Relaxed crystal structures

TaPd6Pt (I4/mmm), relaxed in r2SCAN:
{"group": "I4/mmm", "cell": {"a": 3.949, "c": 15.559}, "sites": [["Ta", "2a", 0, 0, 0], ["Pd", "4e", 0, 0, 0.2519], ["Pd", "8g", 0, 0.5, 0.1217], ["Pt", "2b", 0, 0, 0.5]]}

TaPd6Cd (P4/mmm), relaxed in r2SCAN:
{"group": "P4/mmm", "cell": {"a": 3.962, "c": 7.917}, "sites": [["Ta", "1a", 0, 0, 0], ["Pd", "1c", 0.5, 0.5, 0], ["Pd", "1d", 0.5, 0.5, 0.5], ["Pd", "4i", 0, 0.5, 0.2376], ["Cd", "1b", 0, 0, 0.5]]}

TaPd4Au4 (I4/mmm), relaxed in r2SCAN:
{"group": "I4/mmm", "cell": {"a": 8.685, "c": 3.869}, "sites": [["Ta", "2a", 0, 0, 0], ["Pd", "8h", 0.3423, 0.3423, 0], ["Au", "8i", 0.3276, 0, 0]]}

MgTa2Pd9 (I4/mmm), relaxed in r2SCAN:
{"group": "I4/mmm", "cell": {"a": 3.948, "c": 23.543}, "sites": [["Mg", "2a", 0, 0, 0], ["Ta", "4e", 0, 0, 0.3343], ["Pd", "2b", 0, 0, 0.5], ["Pd", "4d", 0, 0.5, 0.25], ["Pd", "4e", 0, 0, 0.1658], ["Pd", "8g", 0, 0.5, 0.0864]]}

LiTaPd6 (P4/mmm), relaxed in r2SCAN:
{"group": "P4/mmm", "cell": {"a": 3.937, "c": 7.663}, "sites": [["Li", "1a", 0, 0, 0], ["Ta", "1b", 0, 0, 0.5], ["Pd", "1c", 0.5, 0.5, 0], ["Pd", "1d", 0.5, 0.5, 0.5], ["Pd", "4i", 0, 0.5, 0.2536]]}

Ta2Pd5Pt5 (C2/m), relaxed in r2SCAN:
{"group": "C2/m", "cell": {"a": 11.776, "b": 3.918, "c": 8.852, "beta": 115.78}, "sites": [["Ta", "4i", 0.0855, 0, 0.7548], ["Pd", "2a", 0, 0, 0], ["Pd", "4i", 0.1648, 0, 0.5017], ["Pd", "4i", 0.2553, 0, 0.254], ["Pt", "2d", 0, 0.5, 0.5], ["Pt", "4i", 0.3327, 0, 0.9979], ["Pt", "4i", 0.4247, 0, 0.7493]]}
